Relaxed structures from a DFT study of gaseous InMe(SMe); name: (methanethiolato)(methyl)indium

They can include metastable forms and fragments. An ion may have rearranged or come apart. Learned potentials proposed many of the starting structures.

The neutral form of InMe(SMe) (2 C, 6 H, 1 In and 1 S atoms, doublet), relaxed in ωB97X-D3(BJ):
10
pbc="F F F"
In -0.39 0.839 -0.339
C 1.144 2.362 -0.613
H 1.926 1.95 -1.255
H 1.571 2.598 0.365
H 0.732 3.265 -1.061
C -1.121 -2.269 0.587
S 0.4 -1.279 0.454
H -1.822 -1.827 1.294
H -0.834 -3.256 0.951
H -1.606 -2.383 -0.382

The cation of InMe(SMe) (2 C, 6 H, 1 In and 1 S atoms, charge +1, singlet), relaxed in ωB97X-D3(BJ):
10
pbc="F F F"
In 0.559 0.338 -0.582
C 2.534 -0.332 -0.621
H 2.542 -1.407 -0.439
H 2.954 -0.116 -1.605
H 3.098 0.188 0.153
C -2.381 0.174 0.737
S -1.579 1.127 -0.61
H -2.387 -0.893 0.524
H -1.93 0.387 1.703
H -3.409 0.536 0.743

The anion of InMe(SMe) (2 C, 6 H, 1 In and 1 S atoms, charge -1, singlet), relaxed in ωB97X-D3(BJ):
10
pbc="F F F"
In 0.907 -0.467 1.017
C 2.464 -0.215 -0.617
H 3.47 -0.479 -0.269
H 2.217 -0.851 -1.476
H 2.481 0.824 -0.969
C -2.414 0.23 0.541
S -0.952 0.327 -0.535
H -3.162 -0.447 0.118
H -2.137 -0.139 1.533
H -2.875 1.215 0.658

The neutral form of In(SMe) (1 C, 3 H, 1 In and 1 S atoms, singlet), relaxed in ωB97X-D3(BJ):
6
pbc="F F F"
In 0.524 -0.201 2.484
C -0.211 -0.011 -0.556
S 1.237 0.675 0.317
H 0.123 -0.703 -1.328
H -0.897 -0.557 0.104
H -0.775 0.797 -1.021

The cation of In(SMe) (1 C, 3 H, 1 In and 1 S atoms, charge +1, doublet), relaxed in ωB97X-D3(BJ):
6
pbc="F F F"
In 0.669 1.118 2.65
C -0.255 -0.184 -0.584
S 1.222 -0.486 0.369
H 0.055 0.195 -1.563
H -0.736 -1.152 -0.757
H -0.954 0.507 -0.114

The anion of In(SMe) (1 C, 3 H, 1 In and 1 S atoms, charge -1, doublet), relaxed in ωB97X-D3(BJ):
6
pbc="F F F"
In 0.462 -0.283 2.743
C -0.193 0.016 -0.63
S 1.159 0.56 0.465
H 0.194 -0.632 -1.422
H -0.943 -0.54 -0.061
H -0.679 0.878 -1.095
